Relaxed structures: Fddd BaAu2P4(001) on Cmc21 Ca3Ti2O7(100)

3 cells of BaAu2P4(001) on 3 of Ca3Ti2O7(100), with [110] along [010]; the film is strained by +3.9% and −2.5% in the plane and −0.2% along its normal. The learned potential PET-MAD placed the film on the substrate, for up to three pairs of terminations. DFT then relaxed up to 6 Å on each side of the interface, with the rest of the substrate held and the rest of the film rigid, and the same atoms of each slab alone.

The interface (30 Au, 15 Ba, 36 Ca, 84 O, 60 P and 24 Ti atoms), relaxed in r2SCAN+rVV10:
249
Lattice="5.3996 0 0 0 16.3072 0 0 0 60.48" pbc="T T F"
O 3.705 0.065 7.53
O 1.698 2.784 7.53
O 3.705 5.501 7.53
O 1.698 8.219 7.53
O 3.705 10.937 7.53
O 1.698 13.655 7.53
Ca 1.457 0.459 7.741
Ca 3.951 3.181 7.742
Ca 1.457 5.895 7.741
Ca 3.951 8.617 7.742
Ca 1.457 11.33 7.741
Ca 3.951 14.053 7.742
O 5.151 1.801 9.153
O 0.252 4.52 9.154
O 5.151 7.237 9.153
O 0.252 9.956 9.154
O 5.151 12.672 9.153
O 0.252 15.392 9.154
Ti 4.054 0.261 9.386
Ti 1.35 2.978 9.384
Ti 4.054 5.697 9.386
Ti 1.35 8.413 9.384
Ti 4.054 11.133 9.386
Ti 1.35 13.849 9.384
O 2.455 1.294 9.686
O 2.946 4.013 9.687
O 2.455 6.73 9.686
O 2.946 9.449 9.687
O 2.455 12.165 9.686
O 2.946 14.884 9.687
Ca 1.363 0.009 11.348
O 4.432 0.291 11.333
Ca 4.04 2.73 11.349
O 0.969 3.008 11.334
Ca 1.363 5.445 11.348
O 4.432 5.726 11.333
Ca 4.04 8.165 11.349
O 0.969 8.444 11.334
Ca 1.363 10.88 11.348
O 4.432 11.162 11.333
Ca 4.04 13.601 11.349
O 0.969 13.88 11.334
O 2.491 1.343 12.958
O 2.909 4.061 12.958
O 2.491 6.779 12.958
O 2.909 9.497 12.958
O 2.491 12.215 12.958
O 2.909 14.933 12.958
Ti 4.052 0.228 13.252
Ti 1.348 2.946 13.252
Ti 4.052 5.663 13.252
Ti 1.348 8.381 13.252
Ti 4.052 11.099 13.252
Ti 1.348 13.817 13.252
O 5.189 1.768 13.49
O 0.211 4.485 13.49
O 5.189 7.203 13.49
O 0.211 9.921 13.49
O 5.189 12.639 13.49
O 0.211 15.357 13.49
Ca 1.393 0.407 14.964
Ca 4.006 3.125 14.964
Ca 1.393 5.843 14.964
Ca 4.006 8.561 14.964
Ca 1.393 11.279 14.964
Ca 4.006 13.996 14.964
O 3.713 0.103 15.159
O 1.687 2.821 15.159
O 3.713 5.539 15.159
O 1.687 8.257 15.159
O 3.713 10.974 15.159
O 1.687 13.692 15.159
O 1.013 0.103 17.192
O 4.387 2.821 17.192
O 1.013 5.539 17.192
O 4.387 8.257 17.192
O 1.013 10.974 17.192
O 4.387 13.692 17.192
Ca 4.093 0.407 17.386
Ca 1.306 3.125 17.386
Ca 4.093 5.843 17.386
Ca 1.306 8.561 17.386
Ca 4.093 11.279 17.386
Ca 1.306 13.996 17.386
O 2.489 1.768 18.86
O 2.911 4.485 18.86
O 2.489 7.203 18.86
O 2.911 9.921 18.86
O 2.489 12.639 18.86
O 2.911 15.357 18.86
Ti 1.352 0.228 19.098
Ti 4.048 2.946 19.098
Ti 1.352 5.663 19.098
Ti 4.048 8.381 19.098
Ti 1.352 11.099 19.098
Ti 4.048 13.817 19.098
O 5.191 1.343 19.392
O 0.209 4.061 19.392
O 5.191 6.779 19.392
O 0.209 9.497 19.392
O 5.191 12.215 19.392
O 0.209 14.933 19.392
Ca 4.064 0.06 21.03
O 1.743 0.268 21.017
Ca 1.349 2.732 20.996
O 3.665 3.026 21.02
Ca 4.072 5.449 21.016
O 1.738 5.742 21.023
Ca 1.347 8.142 21.013
O 3.677 8.413 21.006
Ca 4.093 10.832 21.044
O 1.72 11.21 21.02
Ca 1.286 13.566 21.018
O 3.628 13.852 21.048
O 5.174 1.344 22.617
O 0.295 4.024 22.626
O 0.261 9.469 22.631
O 0.179 14.881 22.637
O 5.154 6.75 22.707
O 5.178 12.217 22.827
Ti 3.983 13.795 22.841
Ti 1.322 0.301 22.964
Ti 4.1 3.023 22.986
Ti 1.37 5.682 22.985
Ti 4.066 8.364 22.952
Ti 1.411 11.032 23
O 3.024 9.995 23.063
O 2.478 1.807 23.228
O 2.998 4.571 23.234
O 2.451 7.267 23.217
O 2.49 12.67 23.268
O 2.936 15.35 23.269
Ca 1.259 14.112 24.535
O 0.892 0.068 24.74
Ca 4.062 0.543 24.696
Ca 1.328 3.191 24.674
Ca 4.233 11.015 24.702
O 4.488 2.875 24.804
O 0.992 5.505 24.802
Ca 4.145 5.938 24.786
Ca 1.271 8.445 24.802
O 4.359 8.372 24.822
O 1.139 10.746 24.817
O 4.366 13.716 25.12
P 3.826 13.502 26.605
Au 1.714 12.503 26.914
Au 0.729 0.027 27.408
P 2.896 0.908 27.383
P 4.911 11.935 27.614
P 1.288 7.38 27.789
P 4.013 15.37 27.889
Au 4.589 6.432 28.156
P 2.418 5.761 28.689
Ba 5.003 2.743 29.102
Ba 3.315 9.453 29.099
Ba 1.359 14.164 29.594
P 2.254 5.667 31.044
P 4.179 0.306 31.093
P 2.083 0.926 31.062
P 0.19 6.402 31.069
P 0.587 11.168 31.074
P 3.912 11.884 31.111
Au 2.232 3.3 31.241
Au 0.446 8.776 31.243
Au 4.066 14.25 31.358
Au 4.93 3.356 32.876
Au 3.13 8.792 32.876
Au 1.331 14.227 32.876
P 1.476 0.297 33.098
P 4.797 0.983 33.095
P 5.076 5.732 33.098
P 2.997 6.418 33.095
P 3.276 11.168 33.098
P 1.198 11.854 33.095
Ba 2.231 3.347 34.826
Ba 0.431 8.783 34.826
Ba 4.031 14.219 34.826
P 5.262 1.574 36.521
P 4.61 5.128 36.515
P 3.462 7.01 36.521
P 2.81 10.564 36.515
P 1.662 12.446 36.521
P 1.01 16 36.515
Au 3.134 0.636 36.64
Au 1.334 6.072 36.64
Au 4.934 11.508 36.64
Au 2.234 3.357 38.45
Au 0.434 8.792 38.45
Au 4.034 14.228 38.45
P 0.11 2.411 38.569
P 4.362 4.295 38.565
P 3.71 7.847 38.569
P 2.562 9.731 38.565
P 1.91 13.282 38.569
P 0.762 15.166 38.565
Ba 3.133 0.632 40.264
Ba 1.333 6.067 40.264
Ba 4.933 11.503 40.264
P 0.576 3.009 41.996
P 3.898 3.7 41.996
P 4.175 8.445 41.996
P 2.099 9.135 41.996
P 2.375 13.881 41.996
P 0.299 14.571 41.996
Au 0.432 0.636 42.211
Au 4.032 6.071 42.211
Au 2.232 11.507 42.211
Au 3.13 0.638 43.785
Au 1.331 6.074 43.785
Au 4.93 11.509 43.785
P 3.276 3.015 44.008
P 1.198 3.7 44.005
P 1.476 8.45 44.008
P 4.797 9.136 44.005
P 5.076 13.886 44.008
P 2.997 14.572 44.005
Ba 0.431 0.63 45.735
Ba 4.031 6.065 45.735
Ba 2.231 11.501 45.735
P 2.81 2.41 47.425
P 1.662 4.292 47.431
P 1.01 7.846 47.425
P 5.262 9.728 47.431
P 4.61 13.282 47.425
P 3.462 15.164 47.431
Au 4.934 3.354 47.549
Au 3.134 8.79 47.549
Au 1.334 14.226 47.549
Au 0.437 0.634 49.396
Au 4.037 6.07 49.396
Au 2.237 11.505 49.396
P 2.563 1.583 49.469
P 1.909 5.122 49.477
P 0.763 7.019 49.469
P 0.11 10.558 49.477
P 4.363 12.454 49.469
P 3.709 15.994 49.477
Ba 4.942 3.344 51.198
Ba 3.142 8.78 51.198
Ba 1.342 14.215 51.198
P 4.104 0.26 52.797
P 2.304 5.696 52.797
P 0.504 11.131 52.797
P 2.195 1.002 52.892
P 0.395 6.438 52.892
P 3.995 11.873 52.892
Au 2.245 3.35 53.027
Au 0.445 8.786 53.027
Au 4.045 14.222 53.027

The strained slab of Fddd BaAu2P4(001) alone (30 Au, 15 Ba and 60 P atoms), relaxed in r2SCAN+rVV10:
105
Lattice="5.3996 0 0 0 16.3072 0 0 0 40.32" pbc="T T F"
P 3.098 13.804 6.951
Au 0.891 13.124 7.131
P 4.234 12.146 7.539
Au 0.46 0.154 7.718
P 2.561 1.141 7.653
P 3.68 15.688 7.961
P 1.392 7.318 8.238
Au 4.701 6.428 8.719
P 2.512 5.762 9.199
Ba 3.388 9.441 9.394
Ba 4.873 2.963 9.477
Ba 1.368 14.333 9.965
P 0.594 11.235 11.445
P 4.184 0.359 11.465
P 2.078 0.947 11.451
P 2.26 5.671 11.503
P 0.217 6.463 11.493
P 3.916 11.919 11.499
Au 0.479 8.836 11.634
Au 2.184 3.315 11.672
Au 4.064 14.289 11.731
Au 4.933 3.385 13.275
Au 3.133 8.821 13.275
Au 1.333 14.256 13.275
P 1.479 0.326 13.497
P 4.8 1.012 13.494
P 5.079 5.761 13.497
P 3 6.447 13.494
P 3.279 11.197 13.497
P 1.2 11.883 13.494
Ba 2.234 3.376 15.225
Ba 0.434 8.812 15.225
Ba 4.034 14.248 15.225
P 5.265 1.603 16.92
P 4.613 5.157 16.914
P 3.465 7.039 16.92
P 2.813 10.593 16.914
P 1.665 12.475 16.92
P 1.013 16.029 16.914
Au 3.137 0.665 17.038
Au 1.337 6.101 17.038
Au 4.937 11.537 17.038
Au 2.237 3.386 18.848
Au 0.437 8.821 18.848
Au 4.037 14.257 18.848
P 0.113 2.44 18.968
P 4.365 4.324 18.964
P 3.713 7.876 18.968
P 2.565 9.76 18.964
P 1.913 13.311 18.968
P 0.765 15.195 18.964
Ba 3.136 0.661 20.662
Ba 1.336 6.096 20.662
Ba 4.936 11.532 20.662
P 0.579 3.038 22.395
P 3.901 3.728 22.395
P 4.178 8.474 22.395
P 2.102 9.164 22.395
P 2.378 13.91 22.395
P 0.302 14.6 22.395
Au 0.435 0.665 22.61
Au 4.035 6.101 22.61
Au 2.235 11.536 22.61
Au 3.133 0.667 24.184
Au 1.333 6.103 24.184
Au 4.933 11.539 24.184
P 3.279 3.044 24.406
P 1.2 3.729 24.403
P 1.479 8.479 24.406
P 4.8 9.165 24.403
P 5.079 13.915 24.406
P 3 14.601 24.403
Ba 0.434 0.659 26.134
Ba 4.034 6.094 26.134
Ba 2.234 11.53 26.134
P 2.813 2.439 27.823
P 1.665 4.321 27.829
P 1.013 7.875 27.823
P 5.265 9.757 27.829
P 4.613 13.311 27.823
P 3.465 15.193 27.829
Au 4.937 3.383 27.948
Au 3.137 8.819 27.948
Au 1.337 14.255 27.948
Au 0.44 0.663 29.794
Au 4.04 6.099 29.794
Au 2.24 11.534 29.794
P 2.566 1.612 29.868
P 1.912 5.152 29.875
P 0.766 7.048 29.868
P 0.113 10.587 29.875
P 4.366 12.483 29.868
P 3.712 16.023 29.875
Ba 4.945 3.373 31.597
Ba 3.145 8.808 31.597
Ba 1.345 14.244 31.597
P 4.107 0.289 33.195
P 2.307 5.725 33.195
P 0.507 11.16 33.195
P 2.198 1.031 33.291
P 0.398 6.467 33.291
P 3.998 11.902 33.291
Au 2.248 3.379 33.426
Au 0.448 8.815 33.426
Au 4.048 14.251 33.426
